Relaxed structures from a DFT study of randomly placed interstitial B atoms in Rh (Fm-3m); 2.9 per 100 lattice sites

They can include metastable forms, forms that only their symmetry keeps from distorting, and reference structures, such as a clean host or a free molecule. Many lattices were held, and may come from another functional. Learned potentials proposed many of the starting structures, and made any amorphous part.

A periodic cell (6 B and 208 Rh atoms), relaxed in PBEsol with the lattice free:
214
Lattice="3.7988 -9.49 9.4925 3.7967 -7.6026 -11.4007 13.2951 5.6983 0.0046" pbc="T T T"
Rh 17.077 -1.925 -11.373
Rh 5.694 -7.613 -9.499
Rh 11.397 -5.837 -9.502
Rh 7.606 -5.716 -9.492
Rh 9.367 -3.799 -9.489
B 11.391 -3.806 -9.503
Rh 13.417 -3.807 -9.508
Rh 17.081 -3.807 -9.493
Rh 15.195 -1.893 -9.496
Rh 5.697 -9.483 -7.632
Rh 9.519 -9.479 -7.623
Rh 3.802 -7.576 -7.611
Rh 7.602 -7.592 -7.619
Rh 11.402 -7.605 -7.587
Rh 5.702 -5.694 -7.603
Rh 9.482 -5.719 -7.58
Rh 13.306 -5.725 -7.588
Rh 17.082 -5.724 -7.629
Rh 7.592 -3.803 -7.576
Rh 15.179 -3.806 -7.601
Rh 13.302 -1.904 -7.588
Rh 15.208 0.002 -7.601
Rh 11.386 -3.81 -7.474
Rh 17.091 -3.792 -5.845
Rh 13.283 0.003 -5.817
Rh 5.574 -11.422 -5.721
B 7.602 -11.392 -5.698
Rh 9.635 -11.375 -5.72
Rh 11.413 -9.474 -5.703
Rh 7.615 -9.361 -5.715
Rh 5.709 -7.57 -5.724
Rh 9.522 -7.589 -5.694
Rh 13.296 -7.605 -5.701
Rh 17.071 -7.633 -5.72
Rh 3.81 -5.689 -5.723
Rh 7.6 -5.696 -5.697
Rh 11.395 -5.718 -5.688
Rh 15.181 -5.724 -5.718
Rh 5.708 -3.8 -5.699
Rh 9.474 -3.808 -5.688
Rh 13.301 -3.813 -5.712
Rh 7.594 -1.904 -5.694
Rh 11.365 -1.904 -5.702
Rh 15.196 -1.898 -5.725
Rh 9.519 -13.178 -3.789
Rh 11.419 -11.378 -3.795
Rh 15.187 -11.375 -3.816
Rh 5.828 -9.471 -3.782
Rh 9.521 -9.472 -3.785
Rh 13.295 -9.489 -3.807
Rh 17.079 -9.502 -3.807
Rh 7.616 -7.563 -3.791
Rh 11.4 -7.595 -3.794
Rh 15.165 -7.612 -3.803
Rh 18.977 -7.622 -3.779
Rh 3.818 -7.485 -3.802
Rh 17.071 -5.849 -3.788
Rh 5.719 -5.681 -3.802
Rh 9.502 -5.696 -3.794
Rh 13.283 -5.722 -3.796
Rh 3.819 -3.787 -3.794
Rh 7.599 -3.8 -3.798
Rh 11.374 -3.812 -3.798
Rh 15.082 -3.821 -3.794
B 17.111 -3.823 -3.818
Rh 13.271 -2.013 -3.792
Rh 5.718 -1.906 -3.799
Rh 9.485 -1.919 -3.792
Rh 7.609 -0.006 -3.801
Rh 11.251 0.001 -3.791
B 13.275 0.012 -3.79
Rh 15.305 0.021 -3.792
Rh 13.286 2.03 -3.788
Rh 7.597 -11.401 -3.664
Rh 15.19 -13.293 -2.038
Rh 7.585 -13.306 -1.878
Rh 11.411 -13.275 -1.904
Rh 5.689 -11.431 -1.881
Rh 9.522 -11.382 -1.879
Rh 13.282 -11.37 -1.919
Rh 17.094 -11.379 -1.92
Rh 7.637 -9.465 -1.883
Rh 11.399 -9.482 -1.897
Rh 15.186 -9.492 -1.916
Rh 18.979 -9.51 -1.881
Rh 9.511 -7.579 -1.897
Rh 13.284 -7.6 -1.899
Rh 17.077 -7.621 -1.881
Rh 5.726 -7.55 -1.887
Rh 3.807 -5.678 -1.879
Rh 7.611 -5.678 -1.902
Rh 11.391 -5.702 -1.898
Rh 15.162 -5.731 -1.883
Rh 1.917 -3.777 -1.873
Rh 5.709 -3.791 -1.899
Rh 9.498 -3.805 -1.9
Rh 13.277 -3.812 -1.875
Rh 3.827 -1.907 -1.894
Rh 7.602 -1.909 -1.903
Rh 11.37 -1.918 -1.879
Rh 15.185 -1.897 -1.865
Rh 5.714 -0.022 -1.906
Rh 9.483 -0.01 -1.885
Rh 11.373 1.915 -1.883
Rh 13.276 3.797 -1.872
Rh 9.497 -15.195 -1.775
Rh 17.072 -3.802 -1.786
Rh 13.286 0.006 -1.762
Rh 5.717 -9.49 -0.127
Rh 7.585 -15.194 0.001
Rh 9.507 -13.28 0.007
Rh 7.626 -11.404 -0.013
Rh 11.393 -11.37 0.006
Rh 15.185 -11.266 -0.002
Rh 9.513 -9.48 -0.009
Rh 13.274 -9.483 -0.002
Rh 17.097 -9.497 0.002
Rh 3.787 -7.561 -0.014
Rh 7.626 -7.56 -0.011
Rh 11.399 -7.587 -0.002
Rh 15.177 -7.607 0
Rh 18.989 -7.612 -0.007
Rh 5.709 -5.673 -0.016
Rh 9.505 -5.682 -0.002
Rh 13.28 -5.706 0.005
Rh 17.068 -5.733 -0.012
Rh 3.805 -3.79 0.005
Rh 7.606 -3.787 -0.005
Rh 11.391 -3.805 0.004
Rh 15.16 -3.808 -0.005
Rh 1.898 -1.903 0.022
Rh 5.71 -1.903 -0.009
Rh 9.495 -1.908 0.001
Rh 13.279 -1.918 0.009
Rh 3.816 -0.021 0.009
Rh 7.601 -0.014 -0.015
Rh 11.377 -0.007 0.009
Rh 15.2 0.008 0.012
Rh 5.692 1.881 -0.002
Rh 9.501 1.88 -0.018
Rh 13.291 1.912 0.012
Rh 11.393 3.798 -0.006
Rh 7.62 -13.293 1.892
Rh 5.702 -11.519 1.884
Rh 9.507 -11.402 1.9
Rh 13.269 -11.377 1.913
B 5.698 -9.49 1.892
Rh 7.734 -9.488 1.896
Rh 11.391 -9.486 1.901
Rh 15.167 -9.486 1.908
Rh 9.514 -7.569 1.895
Rh 13.28 -7.591 1.897
Rh 17.07 -7.587 1.891
Rh 5.708 -7.461 1.891
Rh 3.781 -5.699 1.887
Rh 7.627 -5.673 1.891
Rh 11.397 -5.69 1.899
Rh 15.169 -5.712 1.898
Rh 1.881 -3.801 1.888
Rh 5.718 -3.784 1.884
Rh 9.505 -3.787 1.896
Rh 13.286 -3.804 1.902
Rh 16.959 -3.803 1.888
Rh 3.804 -1.886 1.889
Rh 7.606 -1.893 1.89
Rh 11.393 -1.906 1.898
Rh 15.176 -1.893 1.895
Rh 5.691 -0.006 1.895
Rh 9.511 -0.013 1.9
Rh 13.284 -0.007 1.89
Rh 11.393 1.882 1.896
Rh 3.798 -3.79 3.669
Rh 5.714 -13.28 3.789
Rh 7.631 -11.411 3.805
Rh 9.521 -9.49 3.808
Rh 13.277 -9.488 3.786
Rh 3.766 -7.594 3.781
Rh 7.645 -7.575 3.798
Rh 11.4 -7.587 3.796
Rh 15.162 -7.575 3.785
Rh 5.721 -5.676 3.782
Rh 9.515 -5.681 3.79
Rh 13.277 -5.69 3.799
Rh 17.069 -5.708 3.79
Rh 7.618 -3.777 3.773
Rh 11.39 -3.794 3.796
Rh 15.17 -3.803 3.802
Rh 9.503 -1.895 3.795
Rh 13.275 -1.908 3.791
Rh 11.392 -0.009 3.789
Rh 15.161 -0.023 3.773
Rh 5.705 -9.516 3.91
Rh 5.716 -7.585 5.568
Rh 5.723 -11.413 5.688
Rh 7.64 -9.511 5.684
Rh 9.52 -7.591 5.677
Rh 13.278 -7.574 5.694
Rh 3.772 -5.815 5.68
Rh 7.634 -5.68 5.671
Rh 11.391 -5.686 5.692
Rh 15.161 -5.687 5.696
Rh 9.499 -3.782 5.688
Rh 13.275 -3.794 5.69
Rh 17.06 -3.819 5.687
Rh 11.385 -1.898 5.69
Rh 15.157 -1.92 5.685
Rh 5.704 -9.624 7.595
Rh 3.661 -7.619 7.611
B 5.695 -7.599 7.596
Rh 7.73 -7.595 7.584
Rh 11.391 -7.608 7.582
Rh 9.494 -5.673 7.579
Rh 13.294 -5.688 7.585
Rh 15.174 -3.814 7.596

A periodic cell (6 B and 208 Rh atoms), relaxed in PBEsol with the lattice free:
214
Lattice="3.7984 -7.5988 -11.3964 -11.4003 3.8006 -7.6001 7.5954 11.3943 -3.7965" pbc="T T T"
Rh -1.882 3.644 -20.88
B -1.887 5.663 -20.879
Rh 0.139 5.69 -20.892
Rh -5.676 -1.894 -18.979
Rh -3.795 -0.008 -18.987
Rh -1.899 1.881 -18.97
Rh -3.816 3.773 -18.972
Rh 0.011 3.776 -18.973
Rh 1.897 5.692 -18.98
Rh 0.02 7.615 -18.973
Rh -1.9 5.694 -18.856
Rh -5.682 -3.785 -17.092
Rh -7.56 -1.887 -17.089
Rh -3.794 -1.899 -17.092
Rh -5.688 0.006 -17.093
Rh -1.904 -0.005 -17.098
Rh -3.803 1.893 -17.094
Rh -0.005 1.891 -17.093
Rh 3.772 1.908 -17.106
Rh -1.907 3.78 -17.088
Rh 1.883 3.791 -17.099
Rh 5.653 3.784 -17.112
Rh -3.815 5.692 -17.081
Rh 0.002 5.698 -17.087
Rh 3.764 5.694 -17.107
Rh -1.898 7.614 -17.08
Rh 1.883 7.595 -17.1
Rh -0.006 9.505 -17.096
Rh 5.664 5.702 -15.308
Rh -3.811 -3.801 -15.205
Rh -0.028 -3.78 -15.222
Rh -5.697 -1.894 -15.199
Rh -1.913 -1.903 -15.211
Rh 1.886 -1.89 -15.222
Rh -7.59 0.01 -15.199
Rh -3.808 -0.001 -15.206
Rh -0.011 -0.012 -15.212
Rh 3.784 -0.005 -15.192
Rh -5.705 1.902 -15.203
Rh -1.922 1.897 -15.21
Rh 1.894 1.889 -15.208
Rh 5.663 1.903 -15.204
Rh -3.809 3.798 -15.202
Rh -0.015 3.806 -15.204
Rh 3.758 3.783 -15.215
Rh 7.573 3.792 -15.198
Rh -5.693 5.688 -15.191
Rh -1.91 5.697 -15.2
Rh 1.873 5.692 -15.215
Rh -3.795 7.589 -15.193
Rh -0.02 7.595 -15.194
Rh 3.759 7.602 -15.226
Rh -1.897 9.497 -15.189
Rh 1.861 9.481 -15.216
Rh -0.013 1.893 -13.424
Rh -0.12 -5.692 -13.325
B 1.913 -5.668 -13.327
Rh -1.92 -3.784 -13.316
Rh 1.898 -3.652 -13.304
Rh -3.819 -1.921 -13.319
Rh -0.025 -1.898 -13.328
Rh 3.811 -1.896 -13.296
Rh -9.485 0.01 -13.292
Rh -5.728 0.003 -13.315
Rh -1.914 -0.017 -13.328
Rh 1.907 -0.025 -13.314
Rh 5.673 -0.02 -13.284
Rh -7.598 1.907 -13.303
Rh -3.819 1.916 -13.329
Rh 3.774 1.88 -13.308
Rh 7.48 1.889 -13.275
Rh 5.665 3.682 -13.282
Rh -5.707 3.807 -13.302
Rh -1.925 3.816 -13.321
Rh 1.894 3.789 -13.311
Rh 9.521 3.895 -13.274
Rh -3.806 5.698 -13.3
Rh -0.013 5.696 -13.313
Rh 3.65 5.701 -13.296
B 5.667 5.705 -13.276
Rh 7.698 5.717 -13.271
Rh -5.682 7.58 -13.298
Rh -1.906 7.593 -13.302
Rh 1.858 7.604 -13.296
Rh 5.707 7.722 -13.287
Rh 3.766 9.38 -13.293
Rh -3.784 9.469 -13.303
Rh -0.02 9.48 -13.295
Rh -1.894 11.394 -13.302
Rh -3.825 -0.011 -11.546
Rh 0.002 -3.761 -11.403
Rh 3.83 -3.776 -11.38
Rh -1.915 -1.914 -11.434
Rh 1.93 -1.896 -11.376
Rh 5.704 -1.903 -11.387
Rh 0.007 -0.135 -11.408
Rh -7.608 0.006 -11.414
Rh 3.806 -0.022 -11.388
Rh -9.486 1.905 -11.404
Rh -5.72 1.921 -11.419
Rh -2.034 1.919 -11.415
B -0.01 1.893 -11.386
Rh 2.019 1.885 -11.386
Rh 5.687 1.884 -11.361
Rh -7.595 3.809 -11.399
Rh -3.817 3.83 -11.413
Rh 3.781 3.792 -11.374
Rh -0.013 3.924 -11.393
Rh -5.702 5.703 -11.395
Rh -1.921 5.709 -11.4
Rh 1.893 5.698 -11.378
Rh 9.512 5.709 -11.364
Rh -3.798 7.587 -11.4
Rh -0.017 7.59 -11.399
Rh 3.779 7.603 -11.361
Rh 7.626 7.617 -11.364
Rh -5.678 9.461 -11.397
Rh -1.898 9.483 -11.403
Rh 1.866 9.479 -11.379
Rh -3.768 11.366 -11.402
Rh -0.014 11.393 -11.386
Rh -1.885 13.291 -11.414
Rh 1.923 -5.673 -11.298
Rh 7.599 3.796 -11.348
Rh 5.703 5.694 -11.251
Rh 1.922 -3.77 -9.485
Rh 0.036 -1.91 -9.47
Rh 3.815 -1.897 -9.487
Rh -5.834 0.002 -9.502
B -3.804 0.019 -9.514
Rh -1.78 -0.017 -9.473
Rh 1.924 -0.011 -9.467
Rh 5.702 -0.009 -9.49
Rh -7.602 1.919 -9.504
Rh 3.809 1.888 -9.473
Rh -3.821 2.049 -9.481
Rh -9.476 3.793 -9.502
Rh -5.726 3.82 -9.498
Rh -1.909 3.832 -9.474
Rh 1.912 3.804 -9.473
Rh 5.702 3.773 -9.48
Rh -7.595 5.705 -9.495
Rh -3.808 5.71 -9.497
Rh -0.012 5.707 -9.483
Rh 3.787 5.676 -9.488
Rh 7.626 5.7 -9.478
Rh -5.696 7.591 -9.491
Rh -1.907 7.595 -9.502
Rh 1.874 7.593 -9.498
Rh 5.723 7.607 -9.485
Rh -7.61 9.466 -9.482
Rh -3.777 9.476 -9.495
Rh -0.015 9.489 -9.503
Rh 3.791 9.493 -9.501
Rh -1.895 11.373 -9.499
Rh 1.863 11.398 -9.504
Rh -0.018 13.292 -9.496
Rh 0.011 1.916 -9.351
Rh 3.795 7.589 -7.722
Rh -1.878 -1.909 -7.563
Rh 1.923 -1.894 -7.582
Rh 0.02 -0.008 -7.565
Rh 3.811 0.001 -7.588
Rh -5.73 1.922 -7.587
Rh -1.904 1.924 -7.569
Rh 1.926 1.899 -7.578
Rh -11.345 3.805 -7.6
Rh -7.595 3.805 -7.595
Rh -3.815 3.822 -7.582
Rh -0.005 3.823 -7.583
Rh 3.808 3.78 -7.597
Rh -5.704 5.705 -7.596
Rh -1.913 5.713 -7.598
Rh 1.881 5.681 -7.603
Rh 5.721 5.671 -7.613
Rh -3.803 7.596 -7.599
Rh -0.017 7.6 -7.616
Rh 7.622 7.591 -7.611
Rh -1.908 9.491 -7.602
Rh 1.866 9.507 -7.627
Rh 5.72 9.503 -7.625
Rh -0.018 11.391 -7.605
Rh 3.77 11.391 -7.646
Rh 1.868 13.298 -7.617
Rh -3.81 0.005 -7.479
Rh 0.024 -1.895 -5.69
Rh -1.884 -0.011 -5.702
Rh 1.92 0.003 -5.691
Rh -3.834 1.922 -5.706
Rh 0.023 1.903 -5.699
Rh 3.81 1.898 -5.689
Rh -5.715 3.806 -5.702
Rh -1.913 3.829 -5.705
Rh 1.889 3.793 -5.693
Rh 3.802 5.556 -5.697
Rh -3.812 5.71 -5.708
Rh -0.017 5.692 -5.699
Rh -1.909 7.601 -5.71
Rh 1.767 7.594 -5.705
B 3.806 7.588 -5.696
Rh 5.841 7.572 -5.713
Rh 7.642 9.501 -5.71
Rh 3.769 9.619 -5.721
Rh 5.721 11.299 -5.723
Rh -1.904 1.91 -3.946
Rh 5.723 9.488 -3.907
Rh 0.032 -0.006 -3.82
Rh 1.915 1.899 -3.81
Rh 0.009 3.815 -3.814
Rh 3.804 3.786 -3.778
Rh 1.879 5.678 -3.783
Rh 3.781 7.564 -3.674
Rh 0.142 1.909 -1.901
Rh 1.911 3.809 -1.891

A periodic cell (6 B and 208 Rh atoms), relaxed in PBEsol with the lattice free:
214
Lattice="0.0037 7.6019 11.3949 0.0085 -11.4016 7.5956 15.185 -0.0055 0.0087" pbc="T T T"
Rh 0.01 -1.919 1.873
Rh 3.808 -1.913 1.902
Rh 7.588 -1.912 1.907
Rh 11.378 -1.921 1.9
Rh 1.926 -0.023 1.872
Rh 5.7 -0.014 1.893
Rh 9.472 -0.011 1.897
Rh 13.263 -0.034 1.876
B 0.05 1.883 3.741
Rh 13.18 1.896 3.692
Rh 1.904 -5.696 3.802
Rh 0.008 -3.803 3.79
Rh 3.805 -3.811 3.802
Rh 7.592 -3.821 3.795
Rh 11.389 -3.826 3.789
Rh 1.929 -1.922 3.79
Rh 5.698 -1.917 3.798
Rh 9.479 -1.936 3.79
Rh 13.277 -1.934 3.77
Rh 0.024 -0.147 3.776
Rh 3.821 -0.039 3.795
Rh 7.565 -0.013 3.782
Rh 11.371 -0.044 3.762
Rh 2.071 1.876 3.799
Rh 5.693 1.886 3.788
Rh 9.463 1.9 3.758
Rh 9.469 -0.032 5.562
Rh 1.908 -7.61 5.681
Rh 5.706 -7.608 5.687
Rh 9.489 -7.601 5.691
Rh 13.281 -7.596 5.689
Rh 3.821 -5.708 5.687
Rh 7.596 -5.719 5.689
Rh 11.387 -5.711 5.686
Rh 15.174 -5.701 5.685
Rh 1.909 -3.795 5.688
Rh 5.698 -3.819 5.691
Rh 9.49 -3.838 5.661
Rh 13.293 -3.812 5.685
Rh 0.032 -1.921 5.705
Rh 3.815 -1.917 5.698
Rh 7.574 -1.937 5.68
Rh 11.387 -1.945 5.675
Rh 13.294 -0.153 5.693
Rh 1.945 -0.048 5.72
Rh 5.692 -0.017 5.686
Rh 3.824 1.881 5.725
Rh 7.55 1.896 5.663
Rh 11.257 1.896 5.667
Rh 1.963 3.796 5.714
Rh 0.127 1.873 5.787
B 13.264 1.89 5.753
Rh 1.907 -5.704 7.459
Rh 7.593 -11.398 7.605
Rh 11.379 -11.396 7.607
Rh 1.927 -9.514 7.56
Rh 5.711 -9.51 7.585
Rh 9.482 -9.493 7.592
Rh 13.256 -9.495 7.585
Rh 3.826 -7.626 7.564
Rh 7.6 -7.605 7.588
Rh 11.371 -7.594 7.581
Rh 15.173 -7.596 7.561
Rh 5.708 -5.716 7.574
Rh 9.489 -5.705 7.585
Rh 13.277 -5.702 7.564
Rh 3.818 -3.796 7.582
Rh 7.57 -3.832 7.589
Rh 11.413 -3.829 7.586
Rh 15.181 -3.795 7.584
Rh 9.49 -2.112 7.589
Rh 1.92 -1.911 7.593
Rh 5.697 -1.927 7.598
Rh 13.299 -1.931 7.614
B 9.49 -0.145 7.596
Rh 0.04 -0.038 7.628
Rh 3.817 -0.015 7.613
Rh 7.464 -0.016 7.603
Rh 11.509 -0.035 7.626
Rh 1.962 1.882 7.638
Rh 5.69 1.894 7.61
Rh 9.466 1.899 7.625
Rh 0.042 3.695 7.646
Rh 3.827 3.785 7.618
Rh 7.457 3.812 7.611
Rh 11.494 3.802 7.641
B 9.479 3.95 7.607
Rh 13.304 1.879 7.779
Rh 15.181 -9.515 9.335
Rh 3.842 -9.522 9.47
Rh 7.593 -9.505 9.483
Rh 11.351 -9.498 9.458
Rh 1.935 -7.728 9.463
Rh 5.715 -7.621 9.481
Rh 9.477 -7.591 9.482
Rh 13.253 -7.582 9.454
B 1.9 -5.706 9.49
Rh 3.934 -5.704 9.49
Rh 7.592 -5.706 9.485
Rh 11.378 -5.692 9.479
Rh 15.054 -5.686 9.475
Rh 5.707 -3.793 9.499
Rh 9.488 -3.821 9.515
Rh 13.281 -3.784 9.497
Rh 1.911 -3.676 9.503
Rh 3.821 -1.895 9.506
Rh 7.586 -1.924 9.511
Rh 11.399 -1.93 9.519
Rh 15.186 -1.904 9.519
Rh 1.921 -0.014 9.519
Rh 5.691 -0.005 9.525
Rh 13.31 -0.036 9.546
Rh 0.047 1.88 9.541
Rh 3.813 1.89 9.523
Rh 1.94 3.781 9.534
Rh 5.691 3.804 9.532
Rh 3.814 5.701 9.52
Rh 7.578 5.726 9.524
Rh 9.491 -0.005 9.631
Rh 7.557 1.901 9.55
Rh 11.409 1.888 9.569
Rh 9.485 3.807 9.642
Rh 13.291 3.797 9.565
Rh 0.013 5.694 9.64
Rh 11.389 5.728 9.552
Rh 3.849 -7.607 11.404
Rh 7.575 -7.596 11.376
Rh 11.364 -7.561 11.356
Rh 15.193 -7.493 11.383
Rh 5.717 -5.693 11.404
Rh 9.477 -5.676 11.384
Rh 13.252 -5.671 11.382
Rh 3.836 -3.772 11.413
Rh 7.596 -3.792 11.395
Rh 11.381 -3.786 11.395
Rh 15.176 -3.762 11.414
Rh 1.913 -1.882 11.419
Rh 5.704 -1.891 11.405
Rh 9.491 -1.906 11.403
Rh 13.291 -1.894 11.414
Rh 0.018 0.001 11.416
Rh 3.806 0.004 11.413
Rh 7.58 -0.002 11.414
Rh 11.408 -0.011 11.423
Rh 1.916 1.892 11.419
Rh 5.689 1.901 11.425
Rh 9.491 1.894 11.427
Rh 13.307 1.884 11.429
Rh 0.02 3.772 11.42
Rh 3.809 3.796 11.416
Rh 7.577 3.803 11.422
Rh 11.402 3.796 11.431
Rh 1.931 5.69 11.406
Rh 5.699 5.701 11.406
Rh 9.483 5.715 11.416
Rh 13.276 5.693 11.418
Rh 0.005 7.593 11.382
Rh 3.815 7.595 11.388
Rh 1.953 -5.681 11.518
Rh 9.469 -7.578 13.169
Rh 0.011 -5.66 13.193
Rh 5.709 -7.598 13.284
Rh 13.27 -7.473 13.284
Rh 3.852 -5.69 13.296
Rh 7.584 -5.669 13.287
Rh 11.371 -5.658 13.276
Rh 1.931 -3.752 13.293
Rh 5.71 -3.78 13.298
Rh 9.486 -3.767 13.274
Rh 13.27 -3.763 13.293
Rh 0.008 -1.877 13.292
Rh 3.815 -1.88 13.304
Rh 7.594 -1.886 13.298
Rh 11.39 -1.885 13.303
Rh 1.911 0.013 13.308
Rh 5.701 0.006 13.305
Rh 9.494 -0.004 13.3
Rh 13.297 0.002 13.312
Rh 0.013 1.898 13.308
Rh 3.806 1.901 13.31
Rh 7.594 1.896 13.307
Rh 11.395 1.89 13.305
Rh 1.914 3.791 13.305
Rh 5.7 3.797 13.307
Rh 9.49 3.789 13.3
Rh 13.295 3.781 13.307
B 0.019 -5.682 15.216
Rh 2.053 -5.696 15.201
Rh 5.701 -5.676 15.205
Rh 13.171 -5.662 15.227
Rh 9.493 -5.485 15.209
Rh 3.82 -3.775 15.197
Rh 7.572 -3.77 15.198
Rh 0.011 -3.656 15.2
Rh 11.405 -3.745 15.207
Rh 1.925 -1.88 15.195
Rh 5.706 -1.887 15.191
Rh 9.489 -1.89 15.196
Rh 13.281 -1.877 15.204
Rh 0.011 0.008 15.196
Rh 3.807 0.01 15.194
Rh 7.601 0.001 15.191
Rh 11.39 0.003 15.195
Rh 5.705 1.896 15.194
Rh 9.494 1.884 15.186
Rh 13.296 1.894 15.194
Rh 1.931 -3.789 17.1
Rh 5.707 -3.79 17.096
Rh 9.49 -3.77 17.132
Rh 13.28 -3.773 17.122
Rh 3.817 -1.899 17.079
Rh 7.599 -1.891 17.089
Rh 11.386 -1.882 17.097
Rh 15.191 -1.892 17.111
